Relaxed structures: CaYSe2

In CaYSe2, every Y atom was replaced by Sc, In or La. Each began in the structure of CaYSe2, and the atoms and the lattice relaxed within its symmetry.

CaYSe2 (P4/mmm), relaxed in SG4 (VASP):
{"group": "P4/mmm", "cell": {"a": 4.064, "c": 5.751}, "sites": [["Ca", "1a", 0, 0, 0], ["Se", "1b", 0, 0, 0.5], ["Se", "1c", 0.5, 0.5, 0], ["Y", "1d", 0.5, 0.5, 0.5]]}

CaYSe2 (P4/mmm), relaxed in LDA (GPAW):
{"group": "P4/mmm", "cell": {"a": 4.025, "c": 5.694}, "sites": [["Ca", "1a", 0, 0, 0], ["Se", "1b", 0, 0, 0.5], ["Se", "1c", 0.5, 0.5, 0], ["Y", "1d", 0.5, 0.5, 0.5]]}

CaScSe2 (P4/mmm), relaxed in r2SCAN (VASP):
{"group": "P4/mmm", "cell": {"a": 4.021, "c": 5.686}, "sites": [["Ca", "1a", 0, 0, 0], ["Sc", "1d", 0.5, 0.5, 0.5], ["Se", "1b", 0, 0, 0.5], ["Se", "1c", 0.5, 0.5, 0]]}

CaScSe2 (P4/mmm), relaxed in PBEsol (VASP):
{"group": "P4/mmm", "cell": {"a": 3.97, "c": 5.61}, "sites": [["Ca", "1a", 0, 0, 0], ["Sc", "1d", 0.5, 0.5, 0.5], ["Se", "1b", 0, 0, 0.5], ["Se", "1c", 0.5, 0.5, 0]]}

CaScSe2 (P4/mmm), relaxed in SG4 (VASP):
{"group": "P4/mmm", "cell": {"a": 3.965, "c": 5.603}, "sites": [["Ca", "1a", 0, 0, 0], ["Sc", "1d", 0.5, 0.5, 0.5], ["Se", "1b", 0, 0, 0.5], ["Se", "1c", 0.5, 0.5, 0]]}

CaScSe2 (P4/mmm), relaxed in LDA (GPAW):
{"group": "P4/mmm", "cell": {"a": 3.925, "c": 5.543}, "sites": [["Ca", "1a", 0, 0, 0], ["Sc", "1d", 0.5, 0.5, 0.5], ["Se", "1b", 0, 0, 0.5], ["Se", "1c", 0.5, 0.5, 0]]}

CaScSe2 (P4/mmm), relaxed in optB88-vdW (SIESTA):
{"group": "P4/mmm", "cell": {"a": 4.027, "c": 5.691}, "sites": [["Ca", "1a", 0, 0, 0], ["Sc", "1d", 0.5, 0.5, 0.5], ["Se", "1b", 0, 0, 0.5], ["Se", "1c", 0.5, 0.5, 0]]}

CaInSe2 (P4/mmm), relaxed in PBEsol (VASP):
{"group": "P4/mmm", "cell": {"a": 4.117, "c": 5.927}, "sites": [["Ca", "1a", 0, 0, 0], ["In", "1d", 0.5, 0.5, 0.5], ["Se", "1b", 0, 0, 0.5], ["Se", "1c", 0.5, 0.5, 0]]}

CaInSe2 (P4/mmm), relaxed in SG4 (VASP):
{"group": "P4/mmm", "cell": {"a": 4.11, "c": 5.912}, "sites": [["Ca", "1a", 0, 0, 0], ["In", "1d", 0.5, 0.5, 0.5], ["Se", "1b", 0, 0, 0.5], ["Se", "1c", 0.5, 0.5, 0]]}

CaInSe2 (P4/mmm), relaxed in LDA (GPAW):
{"group": "P4/mmm", "cell": {"a": 4.071, "c": 5.839}, "sites": [["Ca", "1a", 0, 0, 0], ["In", "1d", 0.5, 0.5, 0.5], ["Se", "1b", 0, 0, 0.5], ["Se", "1c", 0.5, 0.5, 0]]}

CaLaSe2 (P4/mmm), relaxed in SG4 (VASP):
{"group": "P4/mmm", "cell": {"a": 4.203, "c": 5.962}, "sites": [["Ca", "1a", 0, 0, 0], ["La", "1d", 0.5, 0.5, 0.5], ["Se", "1b", 0, 0, 0.5], ["Se", "1c", 0.5, 0.5, 0]]}

CaLaSe2 (P4/mmm), relaxed in LDA (GPAW):
{"group": "P4/mmm", "cell": {"a": 4.173, "c": 5.916}, "sites": [["Ca", "1a", 0, 0, 0], ["La", "1d", 0.5, 0.5, 0.5], ["Se", "1b", 0, 0, 0.5], ["Se", "1c", 0.5, 0.5, 0]]}

CaScSe2 (P4/mmm), held on the lattice of CaYSe2, relaxed in r2SCAN (VASP):
{"group": "P4/mmm", "cell": {"a": 4.117, "c": 5.83}, "sites": [["Ca", "1a", 0, 0, 0], ["Sc", "1d", 0.5, 0.5, 0.5], ["Se", "1b", 0, 0, 0.5], ["Se", "1c", 0.5, 0.5, 0]]}

CaScSe2 (P4/mmm), held on the lattice of CaYSe2, relaxed in PBEsol (VASP):
{"group": "P4/mmm", "cell": {"a": 4.068, "c": 5.757}, "sites": [["Ca", "1a", 0, 0, 0], ["Sc", "1d", 0.5, 0.5, 0.5], ["Se", "1b", 0, 0, 0.5], ["Se", "1c", 0.5, 0.5, 0]]}

CaScSe2 (P4/mmm), held on the lattice of CaYSe2, relaxed in SG4 (VASP):
{"group": "P4/mmm", "cell": {"a": 4.064, "c": 5.751}, "sites": [["Ca", "1a", 0, 0, 0], ["Sc", "1d", 0.5, 0.5, 0.5], ["Se", "1b", 0, 0, 0.5], ["Se", "1c", 0.5, 0.5, 0]]}

CaScSe2 (P4/mmm), held on the lattice of CaYSe2, relaxed in LDA (GPAW):
{"group": "P4/mmm", "cell": {"a": 4.025, "c": 5.694}, "sites": [["Ca", "1a", 0, 0, 0], ["Sc", "1d", 0.5, 0.5, 0.5], ["Se", "1b", 0, 0, 0.5], ["Se", "1c", 0.5, 0.5, 0]]}
